Relaxed surfaces of Se3SZr4Si8Nb4Sb4 (P4mm)

Miller indices refer to the conventional cell with roughly a = 5.1 Å, c = 16.6 Å. A slab's termination, or an adsorbate's site, needn't be the most stable one. Unless it was free, the lattice is the bulk crystal's, which may come from another functional.

A (001) slab (4 Nb, 1 S, 4 Sb, 3 Se, 8 Si and 4 Zr atoms), relaxed in r2SCAN with the first 8 atoms held:
24
Lattice="5.1366 0 0 0 5.1366 0 0 0 29.5877" pbc="T T F"
Nb 0 0 12.626
Nb 2.568 2.568 12.628
Sb 2.568 0 13.83
Sb 0 2.568 13.83
Sb 0 0 15.743
Sb 2.568 2.568 15.742
Nb 2.568 0 16.946
Nb 0 2.568 16.946
Se 0 0 7.368
S 2.568 2.568 7.572
Zr 2.568 0 8.507
Zr 0 2.568 8.507
Si 1.284 1.284 10.643
Si 3.853 1.284 10.643
Si 1.284 3.853 10.643
Si 3.853 3.853 10.643
Si 1.284 1.284 18.931
Si 3.852 1.284 18.931
Si 1.284 3.852 18.931
Si 3.852 3.852 18.931
Zr 0 0 21.065
Zr 2.568 2.568 21.065
Se 2.568 0 22.196
Se 0 2.568 22.196

A (101) slab (12 Nb, 3 S, 12 Sb, 9 Se, 24 Si and 12 Zr atoms), relaxed in r2SCAN with the first 24 atoms held:
72
Lattice="5.1366 0 0 0 17.4028 0 0 0 28.5446" pbc="T T F"
Nb 0 3.379 12.408
Zr 2.568 12.216 12.449
Se 0 13.178 12.747
Sb 2.568 4.53 12.763
Si 1.285 9.781 13.04
Si 3.851 9.781 13.04
Si 1.285 1.106 13.05
Si 3.852 1.106 13.05
Sb 0 6.357 13.328
S 2.568 15.22 13.378
Zr 0 16.078 13.643
Nb 2.568 7.507 13.683
Nb 2.568 2.623 14.862
Zr 0 11.439 14.898
Sb 0 3.772 15.217
Se 2.568 12.42 15.201
Si 1.285 0.348 15.503
Si 3.852 0.348 15.503
Si 1.285 9.022 15.496
Si 3.851 9.022 15.496
Sb 2.568 5.598 15.781
Se 0 14.368 15.803
Nb 0 6.749 16.137
Zr 2.568 15.32 16.096
Sb 2.568 5.151 7.116
Se 0 14.611 7.554
Nb 0 4.724 7.698
Zr 2.568 13.778 7.843
Si 1.297 2.537 8.169
Si 3.839 2.537 8.169
Sb 0 7.921 8.214
Si 1.285 11.299 8.172
Si 3.852 11.299 8.172
S 2.568 16.619 8.471
Zr 0 0.058 8.769
Nb 2.568 9.07 8.826
Nb 2.568 4.096 9.97
Zr 0 12.991 10.032
Sb 0 5.381 10.293
Se 2.568 13.958 10.401
Si 1.279 1.851 10.586
Si 3.858 1.851 10.586
Si 1.29 10.545 10.574
Si 3.847 10.545 10.574
Sb 2.568 7.072 10.77
Se 0 15.858 10.895
Nb 0 8.265 11.218
Zr 2.568 16.799 11.19
Nb 0 1.87 17.334
Zr 2.568 10.73 17.406
Sb 2.568 3.06 17.735
Se 0 11.67 17.681
Si 1.281 8.259 17.979
Si 3.855 8.259 17.979
Si 1.291 17.009 17.975
Si 3.846 17.009 17.975
Sb 0 4.763 18.225
S 2.568 13.663 18.166
Nb 2.568 5.987 18.549
Zr 0 14.547 18.498
Nb 2.568 1.121 19.712
Zr 0 9.983 19.784
Sb 0 2.152 20.32
Se 2.568 10.869 20.251
Si 1.281 7.499 20.382
Si 3.856 7.499 20.382
Si 1.275 16.281 20.366
Si 3.861 16.281 20.366
Zr 2.568 13.822 20.613
Nb 0 5.327 20.838
Sb 2.568 4.337 21.009
Se 0 13.009 20.953

A (112) slab (16 Nb, 4 S, 16 Sb, 12 Se, 32 Si and 16 Zr atoms), relaxed in r2SCAN with the first 40 atoms held:
96
Lattice="7.2642 0 0 0 18.145 0 0 0 27.505" pbc="T T F"
Si 1.818 7.563 11.228
Si 5.446 7.563 11.228
Si 1.816 16.661 11.239
Si 5.449 16.661 11.239
Nb 0 0.335 12.034
Nb 3.632 0.333 12.033
Zr 1.816 13.966 12.043
Zr 5.448 13.966 12.043
Nb 1.816 5.019 12.098
Nb 5.448 5.019 12.098
Zr 0 9.517 12.082
Zr 3.632 9.535 12.089
Si 0 6.835 12.894
Si 3.632 6.836 12.89
Si 0 15.935 12.903
Si 3.632 15.934 12.904
Sb 0 3.188 13.28
Sb 3.632 3.189 13.281
Se 0 12.327 13.309
S 3.632 12.416 13.348
Sb 1.816 0.71 14.179
Sb 5.448 0.71 14.179
Se 1.816 9.73 14.157
Se 5.448 9.73 14.157
Si 1.814 6.109 14.556
Si 5.45 6.109 14.556
Si 1.817 15.207 14.568
Si 5.448 15.207 14.568
Nb 1.816 3.565 15.427
Nb 5.448 3.565 15.427
Zr 0 8.081 15.418
Zr 3.632 8.063 15.41
Zr 1.816 12.512 15.372
Zr 5.448 12.512 15.372
Nb 0 17.024 15.361
Nb 3.632 17.025 15.362
Si 0 5.382 16.219
Si 3.632 5.381 16.222
Si 0 14.48 16.232
Si 3.632 14.481 16.231
Sb 1.816 3.735 7.419
Sb 5.448 3.735 7.419
Se 1.805 12.763 7.392
Se 5.459 12.763 7.392
Si 1.81 8.977 7.951
Si 5.455 8.977 7.951
Si 1.809 17.998 7.991
Si 5.456 17.998 7.991
Nb 0 1.769 8.742
Nb 3.632 1.758 8.739
Zr 0 11.196 8.724
Zr 3.632 11.152 8.685
Nb 1.806 6.552 8.833
Nb 5.458 6.552 8.833
Zr 1.758 15.291 8.829
Zr 5.506 15.291 8.829
Si 3.632 8.341 9.513
Si 0 8.35 9.515
Si 3.632 17.345 9.524
Si 0 17.373 9.54
Sb 0 4.619 9.821
Sb 3.632 4.625 9.812
Se 3.632 13.756 10.004
S 0 13.82 10.068
Sb 1.818 2.183 10.833
Sb 5.446 2.183 10.833
Se 1.822 11.198 10.797
Se 5.442 11.198 10.797
Sb 0 1.716 16.628
Sb 3.632 1.716 16.626
Se 3.632 10.865 16.648
S 0 10.945 16.704
Se 1.806 8.289 17.443
Se 5.458 8.289 17.443
Sb 1.816 17.427 17.639
Sb 5.448 17.427 17.639
Si 1.819 4.677 17.932
Si 5.446 4.677 17.932
Si 1.815 13.708 17.943
Si 5.449 13.708 17.943
Nb 0 15.499 18.625
Nb 3.632 15.5 18.622
Nb 1.818 2.125 18.722
Nb 5.446 2.125 18.722
Zr 0 6.709 18.665
Zr 3.632 6.732 18.659
Zr 1.814 10.885 18.732
Zr 5.451 10.885 18.732
Si 0 4.023 19.473
Si 3.632 4.037 19.476
Si 0 13.094 19.521
Si 3.632 13.081 19.502
S 3.632 9.388 19.879
Sb 0 0.16 20.042
Sb 3.632 0.158 20.043
Se 0 9.297 20.07

A (203) slab (20 Nb, 5 S, 20 Sb, 15 Se, 40 Si and 20 Zr atoms), relaxed in r2SCAN with the first 52 atoms held:
120
Lattice="5.1366 0 0 0 36.6517 0 0 0 28.4678" pbc="T T F"
Nb 0 7.489 11.647
Nb 2.568 25.815 11.647
Nb 0 2.489 12.161
Nb 2.568 20.817 12.161
Se 0 15.084 12.336
S 2.568 33.499 12.377
Si 1.285 0.151 12.493
Si 3.852 0.151 12.493
Si 1.285 18.477 12.492
Si 3.852 18.477 12.492
Sb 2.568 3.582 12.667
Sb 0 21.908 12.667
Zr 2.568 15.988 12.754
Zr 0 34.313 12.754
Zr 2.568 11.24 13.385
Zr 0 29.548 13.377
Sb 0 5.317 13.471
Sb 2.568 23.642 13.471
Si 1.285 8.748 13.644
Si 3.851 8.748 13.644
Si 1.285 27.073 13.647
Si 3.851 27.073 13.647
Se 0 12.154 13.808
Se 2.568 30.48 13.808
Nb 2.568 6.409 13.977
Nb 0 24.735 13.977
Nb 2.568 1.411 14.492
Nb 0 19.735 14.491
S 2.568 14.093 14.707
Se 0 32.33 14.666
Si 1.285 17.397 14.823
Si 3.852 17.397 14.823
Si 1.285 35.723 14.822
Si 3.852 35.723 14.822
Sb 0 2.502 14.997
Sb 2.568 20.828 14.997
Zr 0 14.908 15.085
Zr 2.568 33.234 15.085
Zr 0 10.143 15.707
Zr 2.568 28.486 15.715
Sb 2.568 4.237 15.801
Sb 0 22.563 15.801
Si 1.285 7.667 15.977
Si 3.851 7.667 15.977
Si 1.285 25.994 15.975
Si 3.851 25.994 15.975
Se 2.568 11.074 16.139
Se 0 29.4 16.139
Nb 0 5.329 16.307
Nb 2.568 23.655 16.307
Nb 0 0.329 16.821
Nb 2.568 18.657 16.822
Sb 2.568 5.53 7.63
Nb 0 4.554 7.703
Si 1.28 2.341 7.876
Si 3.857 2.341 7.876
S 2.568 35.667 7.863
Zr 0 36.49 8.224
Sb 0 7.627 8.646
Se 0 14.256 8.854
Si 1.285 10.904 9.019
Si 3.852 10.904 9.019
Zr 2.568 13.399 9.041
Nb 2.568 8.586 9.366
Nb 2.568 3.598 9.879
Sb 2.568 22.694 9.903
S 2.568 16.168 10.036
Nb 0 21.722 10.002
Se 0 34.446 9.97
Si 1.282 1.279 10.166
Si 3.854 1.279 10.166
Si 1.281 19.508 10.183
Si 3.856 19.508 10.183
Sb 0 4.758 10.367
Zr 2.568 35.409 10.424
Zr 0 16.953 10.451
Sb 0 24.857 10.966
Sb 2.568 6.386 11.067
Zr 0 12.334 11.092
Se 0 31.289 11.14
Si 1.29 9.834 11.301
Si 3.846 9.834 11.301
Si 1.281 28.074 11.327
Si 3.855 28.074 11.327
Zr 2.568 30.49 11.252
Se 2.568 13.259 11.599
S 2.568 31.312 16.902
Zr 2.568 13.991 17.147
Si 1.273 16.408 17.138
Si 3.863 16.408 17.138
Si 1.291 34.65 17.165
Si 3.846 34.65 17.165
Se 0 13.2 17.331
Sb 2.568 1.441 17.39
Zr 0 32.14 17.357
Sb 0 19.613 17.507
Zr 0 27.483 18.009
Sb 0 3.06 18.101
Zr 2.568 9.038 18.073
Si 1.284 6.531 18.311
Si 3.853 6.531 18.311
Si 1.276 24.944 18.282
Si 3.86 24.944 18.282
Se 0 10.001 18.511
Sb 2.568 21.754 18.549
Nb 0 22.733 18.468
Nb 2.568 4.209 18.587
Se 2.568 28.282 18.581
Nb 2.568 35.912 19.095
Zr 2.568 31.139 19.351
Si 1.274 33.604 19.439
Si 3.863 33.604 19.439
Se 0 30.281 19.578
Sb 0 0.199 19.822
Zr 0 7.949 20.275
Si 1.276 5.448 20.593
Si 3.861 5.448 20.593
Sb 2.568 2.234 20.802
Nb 0 3.24 20.769
Se 2.568 8.855 20.792

A (203) slab (20 Nb, 5 S, 20 Sb, 15 Se, 40 Si and 20 Zr atoms), relaxed in r2SCAN with the first 48 atoms held:
120
Lattice="5.1366 0 0 0 36.6517 0 0 0 26.0287" pbc="T T F"
Nb 2.568 1.411 10.945
Nb 0 19.735 10.944
Se 0 32.33 11.119
S 2.568 14.093 11.161
Si 1.285 17.397 11.276
Si 3.852 17.397 11.276
Si 1.285 35.723 11.276
Si 3.852 35.723 11.276
Sb 0 2.502 11.451
Zr 0 14.908 11.538
Sb 2.568 20.828 11.451
Zr 2.568 33.234 11.538
Zr 0 10.143 12.161
Zr 2.568 28.486 12.169
Sb 2.568 4.237 12.254
Sb 0 22.563 12.255
Si 1.285 7.667 12.43
Si 3.851 7.667 12.43
Si 1.285 25.994 12.428
Si 3.851 25.994 12.428
Se 2.568 11.074 12.592
Se 0 29.4 12.592
Nb 0 5.329 12.761
Nb 2.568 23.655 12.761
Nb 0 0.329 13.274
Nb 2.568 18.657 13.275
Se 0 12.925 13.45
S 2.568 31.339 13.491
Si 1.285 16.317 13.606
Si 3.852 16.317 13.606
Si 1.285 34.643 13.607
Si 3.852 34.643 13.607
Sb 2.568 1.423 13.781
Sb 0 19.748 13.781
Zr 2.568 13.828 13.868
Zr 0 32.154 13.868
Zr 2.568 9.081 14.499
Zr 0 27.389 14.491
Sb 0 3.157 14.585
Sb 2.568 21.483 14.585
Si 1.285 6.589 14.758
Si 3.851 6.589 14.758
Si 1.285 24.914 14.76
Si 3.851 24.914 14.76
Se 0 9.994 14.922
Se 2.568 28.32 14.922
Nb 2.568 4.249 15.091
Nb 0 22.575 15.091
Sb 2.568 6.636 7.511
Sb 0 24.972 7.51
Se 2.568 13.128 7.649
Se 0 31.509 7.642
Si 1.29 9.784 7.85
Si 3.847 9.784 7.85
Zr 0 12.248 7.776
Si 1.291 28.138 7.843
Si 3.846 28.138 7.843
Zr 2.568 30.646 7.815
Nb 0 7.512 8.217
Nb 2.568 25.86 8.211
Sb 2.568 3.487 8.653
Se 0 15.109 8.673
Sb 0 21.813 8.652
Nb 0 2.341 8.773
Nb 2.568 20.665 8.773
S 2.568 33.421 8.82
Si 1.273 0.113 8.975
Si 3.864 0.113 8.975
Si 1.295 18.44 8.978
Si 3.841 18.44 8.978
Zr 0 34.206 9.237
Zr 2.568 15.861 9.298
Sb 0 5.198 9.79
Sb 2.568 23.533 9.784
Zr 2.568 11.259 9.885
Zr 0 29.578 9.878
Si 1.283 8.741 10.121
Si 3.854 8.741 10.121
Si 1.286 27.077 10.12
Si 3.851 27.077 10.12
Nb 2.568 6.393 10.408
Se 0 12.197 10.351
Nb 0 24.724 10.406
Se 2.568 30.514 10.377
Nb 0 17.598 15.62
Nb 2.568 35.925 15.625
S 2.568 11.899 15.695
Se 0 30.13 15.676
Si 1.288 15.256 15.912
Si 3.849 15.256 15.912
Si 1.28 33.58 15.911
Si 3.856 33.58 15.911
Zr 0 12.741 16.142
Zr 2.568 31.083 16.118
Sb 0 0.463 16.243
Sb 2.568 18.791 16.239
Zr 0 8.07 16.79
Zr 2.568 26.406 16.794
Si 1.269 5.53 17.057
Si 3.867 5.53 17.057
Si 1.297 23.858 17.058
Si 3.84 23.858 17.058
Nb 0 3.307 17.265
Nb 2.568 21.634 17.265
Sb 2.568 2.165 17.375
Se 2.568 8.872 17.363
Sb 0 20.499 17.411
Se 0 27.2 17.402
Nb 2.568 16.485 17.817
Nb 0 34.802 17.816
Zr 2.568 11.738 18.146
Si 1.281 14.218 18.181
Si 3.855 14.218 18.181
S 2.568 29.325 18.248
Zr 0 30.049 18.236
Si 1.284 32.532 18.185
Si 3.853 32.532 18.185
Se 0 10.874 18.361
Sb 0 17.409 18.514
Sb 2.568 35.681 18.523

A (201) slab (20 Nb, 5 S, 20 Sb, 15 Se, 40 Si and 20 Zr atoms), relaxed in r2SCAN with the first 42 atoms held:
120
Lattice="5.1366 0 0 0 33.6493 0 0 0 27.3853" pbc="T T F"
Se 0 14.022 11.483
Se 2.568 30.847 11.483
S 2.568 16.135 11.809
Se 0 32.863 11.794
Zr 2.568 0.197 11.946
Zr 0 17.022 11.946
Si 1.285 10.705 12.268
Si 3.851 10.705 12.268
Si 1.285 27.529 12.271
Si 3.851 27.529 12.271
Nb 0 4.279 12.576
Nb 2.568 21.106 12.577
Sb 2.568 5.47 12.76
Sb 0 22.295 12.76
Sb 0 7.36 13.052
Sb 2.568 24.184 13.052
Nb 2.568 8.549 13.236
Nb 0 25.374 13.236
Si 1.285 2.125 13.543
Si 3.852 2.125 13.543
Si 1.285 18.949 13.543
Si 3.852 18.949 13.543
Zr 0 12.616 13.864
Zr 2.568 29.46 13.867
Se 2.568 13.63 14.021
Se 0 30.455 14.021
Se 0 15.646 14.332
S 2.568 32.568 14.347
Zr 2.568 16.63 14.484
Zr 0 33.455 14.484
Si 1.285 10.312 14.809
Si 3.851 10.312 14.809
Si 1.285 27.137 14.806
Si 3.851 27.137 14.806
Nb 2.568 3.889 15.115
Nb 0 20.712 15.115
Sb 0 5.078 15.299
Sb 2.568 21.903 15.299
Sb 2.568 6.967 15.59
Sb 0 23.792 15.59
Nb 0 8.157 15.774
Nb 2.568 24.982 15.774
Sb 2.568 5.281 7.075
Sb 0 22.109 7.081
Nb 0 4.981 7.735
Nb 2.568 21.807 7.742
Sb 0 8.249 7.778
Sb 2.568 25.077 7.775
Nb 2.568 9.333 8.363
Nb 0 26.162 8.359
Si 1.297 2.857 8.494
Si 3.84 2.857 8.494
Si 1.272 19.69 8.507
Si 3.864 19.69 8.507
Se 0 31.144 8.629
Se 2.568 14.278 8.668
Zr 0 13.445 8.988
Zr 2.568 30.335 8.993
Se 0 16.417 9.133
S 2.568 33.268 9.272
Zr 0 0.491 9.451
Zr 2.568 17.32 9.52
Si 1.286 11.104 9.712
Si 3.851 11.104 9.712
Si 1.288 27.947 9.692
Si 3.849 27.947 9.692
Nb 2.568 4.645 10.062
Nb 0 21.478 10.069
Sb 0 5.953 10.223
Sb 2.568 22.786 10.228
Sb 2.568 7.669 10.439
Sb 0 24.503 10.439
Nb 0 8.948 10.73
Nb 2.568 25.784 10.725
Si 1.277 2.52 10.991
Si 3.86 2.52 10.991
Si 1.288 19.352 11.003
Si 3.849 19.352 11.003
Zr 2.568 13.063 11.34
Zr 0 29.872 11.334
Si 1.276 1.738 16.079
Si 3.86 1.738 16.079
Si 1.292 18.561 16.083
Si 3.845 18.561 16.083
Zr 2.568 12.318 16.434
Zr 0 29.108 16.428
Se 0 13.288 16.582
Se 2.568 30.103 16.57
S 2.568 15.281 16.768
Se 0 32.025 16.78
Zr 0 16.209 16.976
Zr 2.568 33.045 16.952
Si 1.28 9.967 17.286
Si 3.856 9.967 17.286
Si 1.29 26.782 17.29
Si 3.847 26.782 17.29
Nb 0 3.468 17.566
Nb 2.568 20.298 17.565
Sb 2.568 4.554 17.994
Sb 0 21.384 17.997
Nb 2.568 7.863 18.22
Nb 0 24.679 18.226
Sb 0 6.825 18.489
Sb 2.568 23.616 18.464
Si 1.283 1.365 18.566
Si 3.854 1.365 18.566
Si 1.276 18.193 18.562
Si 3.861 18.193 18.562
Zr 0 11.879 18.901
Zr 2.568 28.709 18.893
Se 2.568 12.832 19.219
Zr 2.568 15.803 19.172
Se 0 29.669 19.244
Zr 0 32.642 19.266
S 2.568 31.962 19.481
Se 0 15.037 19.621
Si 1.291 9.559 19.703
Si 3.845 9.559 19.703
Si 1.28 26.384 19.705
Si 3.857 26.384 19.705

A (201) slab (20 Nb, 5 S, 20 Sb, 15 Se, 40 Si and 20 Zr atoms), relaxed in r2SCAN with the first 42 atoms held:
120
Lattice="5.1366 0 0 0 33.6493 0 0 0 27.3702" pbc="T T F"
Sb 2.568 5.47 11.473
Sb 0 22.295 11.473
Sb 0 7.36 11.765
Sb 2.568 24.184 11.764
Nb 2.568 8.549 11.948
Nb 0 25.374 11.948
Si 1.285 2.125 12.256
Si 3.852 2.125 12.256
Si 1.285 18.949 12.255
Si 3.852 18.949 12.255
Zr 0 12.616 12.576
Zr 2.568 29.46 12.579
Se 2.568 13.63 12.733
Se 0 30.455 12.733
Se 0 15.646 13.044
S 2.568 32.568 13.059
Zr 2.568 16.63 13.196
Zr 0 33.455 13.196
Si 1.285 10.312 13.521
Si 3.851 10.312 13.521
Si 1.285 27.137 13.519
Si 3.851 27.137 13.519
Nb 2.568 3.889 13.827
Nb 0 20.712 13.827
Sb 0 5.078 14.011
Sb 2.568 21.903 14.011
Sb 2.568 6.967 14.303
Sb 0 23.792 14.303
Nb 0 8.157 14.486
Nb 2.568 24.982 14.486
Si 1.285 1.733 14.793
Si 3.852 1.733 14.793
Si 1.285 18.557 14.794
Si 3.852 18.557 14.794
Zr 2.568 12.243 15.118
Zr 0 29.049 15.115
Se 0 13.238 15.271
Se 2.568 30.063 15.271
S 2.568 15.351 15.598
Se 0 32.079 15.583
Zr 0 16.238 15.735
Zr 2.568 33.063 15.735
Se 2.568 14.234 7.433
Se 0 31.072 7.41
Zr 0 13.384 7.785
Se 0 16.588 7.799
Zr 2.568 30.229 7.793
S 2.568 33.442 7.968
Zr 0 0.424 8.348
Zr 2.568 17.212 8.425
Si 1.293 11.052 8.48
Si 3.843 11.052 8.48
Si 1.281 27.877 8.472
Si 3.856 27.877 8.472
Sb 0 5.701 8.71
Sb 2.568 22.529 8.714
Nb 2.568 4.606 8.926
Nb 0 21.436 8.927
Sb 2.568 7.844 9.036
Sb 0 24.67 9.035
Nb 0 8.924 9.478
Nb 2.568 25.751 9.476
Si 1.268 2.505 9.693
Si 3.869 2.505 9.693
Si 1.297 19.334 9.695
Si 3.839 19.334 9.695
Zr 2.568 13.026 10.076
Zr 0 29.828 10.071
Se 0 14.07 10.248
Se 2.568 30.885 10.26
Se 0 32.79 10.543
S 2.568 16.056 10.571
Zr 2.568 0.159 10.711
Zr 0 16.983 10.681
Si 1.279 10.687 10.967
Si 3.857 10.687 10.967
Si 1.291 27.511 10.968
Si 3.845 27.511 10.968
Nb 0 4.263 11.31
Nb 2.568 21.09 11.312
Si 1.282 9.913 16.078
Si 3.854 9.913 16.078
Si 1.289 26.744 16.083
Si 3.848 26.744 16.083
Nb 0 3.507 16.383
Nb 2.568 20.341 16.38
Sb 2.568 4.751 16.61
Sb 0 21.586 16.608
Sb 0 6.493 16.857
Sb 2.568 23.325 16.858
Nb 2.568 7.765 16.986
Nb 0 24.599 16.989
Si 1.287 1.357 17.279
Si 3.849 1.357 17.279
Si 1.276 18.194 17.27
Si 3.86 18.194 17.27
Zr 0 11.911 17.597
Zr 2.568 28.77 17.605
Se 2.568 12.829 17.929
Se 0 29.67 17.977
Zr 2.568 15.849 18.143
S 2.568 31.783 18.109
Se 0 14.879 18.237
Zr 0 32.65 18.205
Si 1.271 9.545 18.565
Si 3.865 9.545 18.565
Si 1.297 26.386 18.566
Si 3.839 26.386 18.566
Nb 2.568 3.076 18.819
Nb 0 19.913 18.814
Nb 0 7.471 19.338
Nb 2.568 24.311 19.337
Sb 0 4.041 19.381
Sb 2.568 20.868 19.378
Si 1.298 0.993 19.691
Si 3.839 0.993 19.691
Sb 2.568 6.524 19.667
Si 1.276 17.83 19.676
Si 3.861 17.83 19.676
Sb 0 23.357 19.668

A (213) slab (20 Nb, 5 S, 20 Sb, 15 Se, 40 Si and 20 Zr atoms), relaxed in r2SCAN with the first 44 atoms held:
120
Lattice="11.4858 0 0 -2.2972 17.999 0 0 0 26.3915" pbc="T T F"
Nb 5.743 17.222 11.305
Zr 6.891 8.112 11.351
Sb 2.297 13.905 11.437
S 3.446 4.749 11.502
Se 1.149 7.164 11.744
Zr 9.189 3.92 11.845
Sb 0 16.111 11.766
Nb 8.04 12.793 11.898
Si 1.723 1.715 12.137
Si 7.466 1.715 12.137
Si 0.573 10.741 12.126
Si 6.317 10.742 12.128
Zr 10.337 8.534 12.42
Nb 9.189 17.664 12.366
Se 6.891 5.279 12.525
Sb 5.743 14.345 12.498
Se 4.594 7.603 12.805
Sb 3.446 16.551 12.827
Zr 1.149 4.36 12.906
Nb 0 13.233 12.959
Si 5.168 2.155 13.198
Si 10.911 2.155 13.199
Si 4.022 11.181 13.188
Si 9.763 11.181 13.186
Nb 3.446 0.103 13.427
Zr 2.297 8.991 13.473
S 10.337 5.629 13.624
Sb 9.189 14.784 13.559
Se 8.04 8.043 13.866
Sb 6.891 16.99 13.888
Zr 4.594 4.799 13.967
Nb 3.446 13.673 14.02
Si 1.722 11.622 14.25
Si 7.464 11.621 14.248
Si 2.872 2.595 14.259
Si 8.615 2.595 14.26
Nb 6.891 0.544 14.488
Zr 5.743 9.413 14.542
Se 2.297 6.159 14.647
Sb 1.149 15.225 14.62
Se 0 8.483 14.927
Sb -1.149 17.43 14.949
Zr 8.04 5.239 15.028
Nb 6.891 14.112 15.081
Se 10.266 5.335 7.373
Sb 9.092 14.207 7.456
Si 9.664 9.025 7.965
Si 10.845 0.122 8.056
Nb 7.082 16.029 8.288
Zr 8.229 6.637 8.446
Se 2.335 5.806 8.459
Sb 1.096 14.675 8.536
Zr 10.157 2.751 8.777
Nb 9.24 11.427 8.791
Si 8.589 0.418 8.952
Si 1.714 9.5 8.998
Si 7.508 9.457 9.019
Si 2.832 0.528 9.056
Sb 6.842 12.879 9.138
Zr 0.06 7.1 9.206
Nb -1.184 16.393 9.257
S 7.968 3.92 9.422
Se 5.738 6.343 9.387
Sb 4.555 15.308 9.377
Zr 2.291 3.176 9.845
Nb 1.123 11.875 9.861
Si 6.293 0.84 10.013
Si 0.587 0.903 10.002
Si -0.531 9.814 9.973
Si 5.206 9.9 9.977
Zr 3.442 7.591 10.271
Sb -1.121 13.522 10.281
Nb 2.257 16.817 10.284
Se -0.021 4.428 10.41
Zr 5.786 3.531 10.823
Se 9.252 6.7 10.779
Sb 8.036 15.589 10.751
Nb 4.613 12.355 10.85
Si 4.049 1.301 11.04
Si 2.896 10.31 11.005
Si 9.738 1.251 11.07
Si 8.64 10.316 11.067
Si 6.291 3.012 15.315
Si 5.189 12.083 15.32
Si 0.55 3.013 15.379
Si -0.593 12.037 15.35
Nb 10.316 0.976 15.534
S 5.677 6.535 15.645
Zr 9.153 9.831 15.554
Sb 4.599 15.746 15.637
Se 3.482 8.91 15.967
Zr -0.005 5.719 16.101
Nb -1.108 14.525 16.103
Sb 2.269 17.805 16.097
Si 9.712 3.422 16.413
Si 3.976 3.509 16.41
Si 2.856 12.457 16.38
Si 8.639 12.51 16.372
Nb 2.325 1.454 16.522
Zr 1.196 10.195 16.582
Se 9.181 6.943 17.014
Sb 8.081 16.033 17.006
Se 7.004 9.431 17.111
Nb 2.324 14.962 17.132
Sb 8.089 0.448 17.249
Zr 3.362 6.239 17.155
Si 0.618 12.822 17.336
Si 1.735 3.816 17.387
Si 7.417 3.861 17.354
Si 6.322 12.929 17.435
Nb 5.685 1.89 17.587
Zr 4.689 10.635 17.634
S 1.165 7.42 17.762
Zr 6.648 6.651 17.881
Sb 0.044 16.665 17.851
Nb 5.559 15.325 18.104
Si 4.064 13.253 18.333
Si 5.262 4.269 18.436
Sb 3.537 17.13 18.931
Se 4.605 7.959 18.985

A (212) slab (20 Nb, 5 S, 20 Sb, 15 Se, 40 Si and 20 Zr atoms), relaxed in r2SCAN with the first 48 atoms held:
120
Lattice="11.4858 0 0 2.2972 17.2505 0 0 0 26.6142" pbc="T T F"
Sb 3.446 11.45 11.345
S 8.04 2.661 11.391
Zr 2.297 1.796 11.63
Si 1.725 8.225 11.641
Si 7.466 8.225 11.639
Nb 6.891 14.759 11.623
Si 2.872 16.822 11.648
Si 8.615 16.823 11.648
Zr 11.486 6.017 11.655
Nb 9.189 10.289 11.666
Se 5.743 5.027 11.928
Sb 12.634 13.598 11.943
Se 11.486 3.061 12.472
Sb 6.891 11.755 12.453
Zr 5.743 2.102 12.737
Si 5.167 8.531 12.747
Si 10.911 8.531 12.749
Nb 10.337 15.063 12.73
Zr 3.446 6.304 12.767
Nb 12.634 10.595 12.773
Si 6.317 17.129 12.756
Si 12.06 17.128 12.755
Se 9.189 5.333 13.035
Sb 4.594 13.904 13.051
S 3.446 3.273 13.605
Sb 10.337 12.061 13.56
Zr 9.189 2.408 13.844
Nb 2.297 15.371 13.837
Si 1.723 0.184 13.863
Si 7.466 0.184 13.862
Zr 6.891 6.628 13.869
Si 2.872 8.836 13.853
Si 8.616 8.837 13.855
Nb 4.594 10.901 13.88
Se 1.149 5.639 14.143
Sb 8.04 14.21 14.158
Se 6.891 3.673 14.686
Sb 2.297 12.367 14.667
Nb 5.743 15.675 14.944
Si 5.168 0.49 14.969
Si 10.911 0.49 14.97
Zr 1.149 2.713 14.951
Zr 10.337 6.915 14.981
Si 6.317 9.143 14.964
Si 12.058 9.143 14.961
Nb 8.04 11.207 14.987
Se 4.594 5.945 15.25
Sb 11.486 14.516 15.265
Se 3.355 3.72 7.354
Sb 10.168 12.201 7.457
Si 2.853 7.336 8.413
Zr 3.227 1.036 8.485
Se 6.909 4.078 8.473
Si 8.64 7.515 8.462
Nb 10.367 9.335 8.507
Sb 2.191 12.587 8.489
Nb 8.239 13.957 8.467
Si 3.962 16.041 8.482
Si 9.716 16.081 8.462
Zr 1.324 4.887 8.581
Sb 7.925 10.551 8.899
S 1.078 2.123 9.235
Zr 4.662 5.293 9.402
Si 12.098 7.578 9.366
Si 7.453 16.291 9.378
Se 10.348 4.445 9.515
Si 6.352 7.629 9.47
Nb 2.293 9.617 9.543
Sb 5.757 13.043 9.465
Nb 11.431 14.18 9.466
Si 13.201 16.219 9.463
Zr 6.883 1.335 9.56
Sb 11.54 11.215 10.158
Se 4.573 2.48 10.28
Zr 8.048 5.609 10.499
Si 4.049 7.908 10.487
Nb 3.434 14.419 10.51
Si 10.94 16.568 10.521
Zr 10.373 1.545 10.579
Si 9.795 7.91 10.559
Nb 5.742 9.962 10.613
Si 5.141 16.504 10.555
Se 2.36 4.698 10.902
Sb 9.177 13.206 10.864
S 10.274 3.913 15.736
Sb 5.754 12.758 15.75
Zr 2.264 7.195 16.029
Nb 9.186 15.999 15.997
Si 2.828 0.794 16.053
Si 8.581 0.797 16.12
Zr 4.583 3.081 16.092
Si 4.003 9.398 16.096
Si 9.78 9.462 16.053
Nb 11.495 11.544 16.096
Se 8.079 6.241 16.321
Sb 3.391 14.743 16.449
Si 6.279 1.07 17.14
Se 2.272 4.222 17.101
Zr 5.798 7.404 17.099
Nb 3.494 11.791 17.146
Sb 9.179 12.93 17.139
Nb 12.632 16.335 17.063
Si 0.528 1.116 17.235
Zr 7.955 3.43 17.184
Si 7.469 9.702 17.225
Si 1.731 9.759 17.152
Se 11.588 6.599 17.521
Sb 6.999 15.405 17.709
Zr 11.255 3.782 17.968
S 5.781 4.561 17.954
Si 3.983 1.189 18.149
Si 10.946 9.936 18.125
Sb 12.735 13.378 18.123
Nb 4.555 16.622 18.105
Si 9.763 1.34 18.201
Zr 9.297 7.755 18.158
Si 5.221 9.902 18.161
Nb 6.7 12.028 18.152
Se 9.217 4.964 19.211
Sb 4.74 13.754 19.155
